Relaxed crystal structures

La2BiTe (I41/amd), relaxed in r2SCAN+rVV10:
{"group": "I4_1/amd", "origin": 2, "cell": {"a": 6.542, "c": 13.1}, "sites": [["La", "8e", 0, 0.25, 0.1242], ["Bi", "4a", 0, 0.75, 0.125], ["Te", "4b", 0, 0.25, 0.375]]}

La3AlTe6 (Cmc21), relaxed in r2SCAN+rVV10:
{"group": "Cmc2_1", "cell": {"a": 12.517, "b": 15.355, "c": 7.452}, "sites": [["La", "4a", 0, 0.0986, 0], ["La", "8b", 0.1807, 0.4026, 0.1063], ["Al", "4a", 0, 0.2975, 0.647], ["Te", "4a", 0, 0.2789, 0.2981], ["Te", "4a", 0, 0.458, 0.7836], ["Te", "8b", 0.1626, 0.0357, 0.3024], ["Te", "8b", 0.1676, 0.2359, 0.8146]]}

La3Te4 (I-43d), relaxed in r2SCAN+rVV10:
{"group": "I-43d", "cell": {"a": 9.656}, "sites": [["La", "12a", 0.375, 0, 0.25], ["Te", "16c", 0.0755, 0.0755, 0.0755]]}

LaPdBi (F-43m), relaxed in r2SCAN+rVV10:
{"group": "F-43m", "cell": {"a": 6.888}, "sites": [["La", "4a", 0, 0, 0], ["Pd", "4c", 0.25, 0.25, 0.25], ["Bi", "4b", 0.5, 0.5, 0.5]]}

LaPdBi (F-43m), relaxed in r2SCANh:
{"group": "F-43m", "cell": {"a": 6.913}, "sites": [["La", "4a", 0, 0, 0], ["Pd", "4c", 0.25, 0.25, 0.25], ["Bi", "4b", 0.5, 0.5, 0.5]]}

La4AuTe3 (Cmmm), relaxed in r2SCAN+rVV10:
{"group": "Cmmm", "cell": {"a": 9.249, "b": 12.893, "c": 4.42}, "sites": [["La", "4g", 0.2685, 0, 0], ["La", "4j", 0, 0.2544, 0.5], ["Au", "2c", 0.5, 0, 0.5], ["Te", "2d", 0, 0, 0.5], ["Te", "4e", 0.25, 0.25, 0]]}

LaGaTe2 (Cmcm), relaxed in r2SCAN+rVV10:
{"group": "Cmcm", "cell": {"a": 4.483, "b": 26.406, "c": 4.434}, "sites": [["La", "4c", 0, 0.3292, 0.25], ["Ga", "4c", 0, 0.0191, 0.25], ["Te", "4c", 0, 0.5803, 0.25], ["Te", "4c", 0, 0.2025, 0.25]]}

La5RuTe4 (I4/m), relaxed in r2SCAN+rVV10:
{"group": "I4/m", "cell": {"a": 10.043, "c": 6.532}, "sites": [["La", "2a", 0, 0, 0], ["La", "8h", 0.2419, 0.4099, 0], ["Ru", "2b", 0, 0, 0.5], ["Te", "8h", 0.088, 0.6923, 0]]}

La4AuTe3 (Pm-3m), relaxed in r2SCAN+rVV10:
{"group": "Pm-3m", "cell": {"a": 6.41}, "sites": [["La", "1b", 0.5, 0.5, 0.5], ["La", "3d", 0.5, 0, 0], ["Au", "1a", 0, 0, 0], ["Te", "3c", 0, 0.5, 0.5]]}
